Relaxed structures: Pm-3m LaCd(100) on P63mc InN(10-10)

4 cells of LaCd(100) on 3 of InN(10-10), with [011] along [0001]; the film is strained by +3.6% and −3.8% in the plane and +0.5% along its normal. The learned potential PET-MAD placed the film on the substrate, for up to three pairs of terminations. DFT then relaxed up to 6 Å on each side of the interface, with the rest of the substrate held and the rest of the film rigid, and the same atoms of each slab alone.

The interface (12 Cd, 48 In, 12 La and 48 N atoms), relaxed in r2SCAN+rVV10:
120
Lattice="0 5.723 0 -10.6212 0 0 0 0 48" pbc="T T F"
N -8.852 3.538 6.855
N -5.312 3.538 6.855
N -1.771 3.538 6.855
In -8.853 5.551 7.143
In -5.313 5.551 7.143
In -1.772 5.551 7.143
In -7.081 2.881 7.785
In -3.54 2.881 7.785
In 0 2.881 7.785
N -7.083 0.724 7.869
N -3.542 0.724 7.869
N -0.002 0.724 7.869
N -7.081 3.559 9.903
N -3.541 3.559 9.903
N -0.001 3.559 9.903
In -7.082 5.714 9.971
In -3.542 5.714 9.971
In -0.001 5.714 9.971
N -8.852 0.715 10.931
N -5.312 0.715 10.931
N -1.772 0.715 10.931
In -8.851 2.888 10.92
In -5.311 2.888 10.92
In -1.771 2.888 10.92
In -8.851 0.011 12.976
In -5.311 0.011 12.976
In -1.77 0.011 12.976
N -8.851 3.566 12.976
N -5.311 3.566 12.976
N -1.77 3.566 12.976
N -7.081 0.705 13.998
N -3.54 0.705 13.998
N 0 0.705 13.998
In -7.081 2.872 13.998
In -3.54 2.872 13.998
In 0 2.872 13.998
In -7.081 0.011 16.042
In -3.54 0.011 16.042
In 0 0.011 16.042
N -7.081 3.566 16.042
N -3.54 3.566 16.042
N 0 3.566 16.042
N -8.851 0.705 17.064
N -5.311 0.705 17.064
N -1.77 0.705 17.064
In -8.851 2.872 17.064
In -5.311 2.872 17.064
In -1.77 2.872 17.064
In -8.851 0.011 19.108
In -5.311 0.011 19.108
In -1.77 0.011 19.108
N -8.851 3.566 19.108
N -5.311 3.566 19.108
N -1.77 3.566 19.108
N -7.081 0.705 20.13
N -3.54 0.705 20.13
N 0 0.705 20.13
In -7.081 2.872 20.13
In -3.54 2.872 20.13
In 0 2.872 20.13
In -7.081 0.011 22.174
In -3.54 0.011 22.174
In 0 0.011 22.174
N -7.081 3.566 22.174
N -3.54 3.566 22.174
N 0 3.566 22.174
N -8.851 0.705 23.196
N -5.311 0.705 23.196
N -1.77 0.705 23.196
In -8.851 2.872 23.196
In -5.311 2.872 23.196
In -1.77 2.872 23.196
In -8.849 0 25.233
In -5.309 0 25.233
In -1.768 0.039 25.237
N -8.844 3.561 25.233
N -5.314 3.561 25.233
N -1.768 3.599 25.236
In -7.079 2.808 26.225
In -10.619 2.922 26.25
In -3.538 2.922 26.25
N -7.079 0.639 26.298
N -10.617 0.749 26.282
N -3.54 0.75 26.281
In -3.516 0.115 28.307
In -0.018 0.114 28.308
N -7.076 3.401 28.258
N -10.605 3.64 28.286
N -3.548 3.641 28.286
In -7.077 5.56 28.296
In -8.874 2.846 29.382
In -5.278 2.85 29.384
In -1.766 3.094 29.41
N -8.8 0.516 29.56
N -5.352 0.517 29.56
N -1.766 0.701 29.638
La -7.073 1.191 31.271
La -10.141 4.904 31.331
La -4.002 4.907 31.331
La -1.757 1.488 32.014
Cd -7.067 4.122 33.215
Cd -9.591 2.126 33.431
Cd -4.545 2.127 33.428
Cd -1.758 4.353 33.741
La -9.612 4.774 35.302
La -4.521 4.774 35.303
La -7.066 1.633 35.424
La -1.755 1.654 35.431
Cd -9.721 1.756 37.345
Cd -4.41 1.756 37.345
Cd -7.066 4.617 37.345
Cd -1.755 4.617 37.345
La -7.067 1.741 39.314
La -1.756 1.741 39.314
La -9.723 4.602 39.314
La -4.412 4.602 39.314
Cd -9.721 1.743 41.156
Cd -4.41 1.743 41.156
Cd -7.066 4.605 41.156
Cd -1.755 4.605 41.156

The strained slab of Pm-3m LaCd(100) alone (12 Cd and 12 La atoms), relaxed in r2SCAN+rVV10:
24
Lattice="0 5.723 0 -10.6212 0 0 0 0 23.04" pbc="T T F"
La -7.059 1.823 6.771
La -1.748 1.823 6.771
La -9.714 4.684 6.771
La -4.403 4.684 6.771
Cd -9.714 1.824 8.54
Cd -4.403 1.824 8.54
Cd -7.059 4.686 8.54
Cd -1.748 4.686 8.54
La -7.058 1.824 10.509
La -1.748 1.824 10.509
La -9.713 4.685 10.509
La -4.403 4.685 10.509
Cd -9.714 1.827 12.475
Cd -4.403 1.827 12.475
Cd -7.059 4.688 12.475
Cd -1.748 4.688 12.475
La -7.06 1.812 14.444
La -1.749 1.812 14.444
La -9.715 4.673 14.444
La -4.405 4.673 14.444
Cd -9.714 1.814 16.286
Cd -4.403 1.814 16.286
Cd -7.059 4.676 16.286
Cd -1.748 4.676 16.286

The interface (12 Cd, 48 In, 12 La and 48 N atoms), relaxed in r2SCAN+rVV10:
120
Lattice="0 5.723 0 -10.6212 0 0 0 0 48" pbc="T T F"
N -8.852 3.538 7.142
N -5.312 3.538 7.142
N -1.771 3.538 7.142
In -8.853 5.551 7.431
In -5.313 5.551 7.431
In -1.772 5.551 7.431
In -7.081 2.881 8.073
In -3.54 2.881 8.073
In 0 2.881 8.073
N -7.083 0.724 8.157
N -3.542 0.724 8.157
N -0.002 0.724 8.157
N -7.081 3.559 10.19
N -3.541 3.559 10.19
N -0.001 3.559 10.19
In -7.082 5.714 10.258
In -3.542 5.714 10.258
In -0.001 5.714 10.258
N -8.852 0.715 11.218
N -5.312 0.715 11.218
N -1.772 0.715 11.218
In -8.851 2.888 11.207
In -5.311 2.888 11.207
In -1.771 2.888 11.207
In -8.851 0.011 13.263
In -5.311 0.011 13.263
In -1.77 0.011 13.263
N -8.851 3.566 13.263
N -5.311 3.566 13.263
N -1.77 3.566 13.263
N -7.081 0.705 14.285
N -3.54 0.705 14.285
N 0 0.705 14.285
In -7.081 2.872 14.285
In -3.54 2.872 14.285
In 0 2.872 14.285
In -7.081 0.011 16.329
In -3.54 0.011 16.329
In 0 0.011 16.329
N -7.081 3.566 16.329
N -3.54 3.566 16.329
N 0 3.566 16.329
N -8.851 0.705 17.351
N -5.311 0.705 17.351
N -1.77 0.705 17.351
In -8.851 2.872 17.351
In -5.311 2.872 17.351
In -1.77 2.872 17.351
In -8.851 0.011 19.395
In -5.311 0.011 19.395
In -1.77 0.011 19.395
N -8.851 3.566 19.395
N -5.311 3.566 19.395
N -1.77 3.566 19.395
N -7.081 0.705 20.417
N -3.54 0.705 20.417
N 0 0.705 20.417
In -7.081 2.872 20.417
In -3.54 2.872 20.417
In 0 2.872 20.417
In -7.081 0.011 22.461
In -3.54 0.011 22.461
In 0 0.011 22.461
N -7.081 3.566 22.461
N -3.54 3.566 22.461
N 0 3.566 22.461
N -8.851 0.705 23.483
N -5.311 0.705 23.483
N -1.77 0.705 23.483
In -8.851 2.872 23.483
In -5.311 2.872 23.483
In -1.77 2.872 23.483
In -1.769 0.024 25.529
N -8.841 3.551 25.532
N -5.318 3.552 25.532
N -1.769 3.576 25.532
In -8.84 5.715 25.51
In -5.32 5.715 25.51
N -10.592 0.721 26.506
N -3.567 0.721 26.506
N -7.08 0.666 26.57
In -7.08 2.834 26.551
In -3.537 2.885 26.562
In -0.001 2.885 26.563
In -10.6 0.065 28.549
In -3.558 0.066 28.549
N -7.079 3.477 28.61
N -10.582 3.61 28.604
N -3.576 3.611 28.604
In -7.079 5.633 28.577
N -1.768 0.906 29.323
N -8.823 0.628 29.742
N -5.334 0.628 29.742
In -8.848 2.835 29.707
In -5.31 2.836 29.707
In -1.769 3.059 29.717
Cd -7.076 0.985 31.442
Cd -1.764 0.73 31.518
Cd -9.777 4.843 31.472
Cd -4.372 4.842 31.471
La -9.698 1.822 33.134
La -4.452 1.821 33.133
La -7.075 3.971 33.225
La -1.764 4.003 33.35
Cd -9.69 4.645 35.13
Cd -4.457 4.644 35.131
Cd -7.073 1.17 35.185
Cd -1.763 1.166 35.185
La -9.728 1.451 37.133
La -4.417 1.451 37.133
La -7.073 4.312 37.133
La -1.762 4.312 37.133
Cd -7.071 1.45 39.151
Cd -1.76 1.45 39.151
Cd -9.726 4.312 39.151
Cd -4.415 4.312 39.151
La -9.725 1.445 40.923
La -4.414 1.445 40.923
La -7.07 4.307 40.923
La -1.759 4.307 40.923

The strained slab of Pm-3m LaCd(100) alone (12 Cd and 12 La atoms), relaxed in r2SCAN+rVV10:
24
Lattice="0 5.723 0 -10.6212 0 0 0 0 23.04" pbc="T T F"
Cd -7.069 1.133 6.645
Cd -1.759 1.135 6.644
Cd -9.723 4.606 6.644
Cd -4.415 4.609 6.644
La -9.725 1.582 8.553
La -4.414 1.585 8.553
La -7.069 4.157 8.554
La -1.758 4.159 8.552
Cd -7.069 1.23 10.517
Cd -1.759 1.23 10.517
Cd -9.725 4.511 10.518
Cd -4.413 4.513 10.517
La -9.725 1.441 12.494
La -4.415 1.441 12.494
La -7.07 4.303 12.494
La -1.759 4.303 12.494
Cd -7.068 1.44 14.512
Cd -1.757 1.44 14.512
Cd -9.723 4.302 14.512
Cd -4.412 4.302 14.512
La -9.722 1.435 16.284
La -4.412 1.435 16.284
La -7.067 4.297 16.284
La -1.756 4.297 16.284
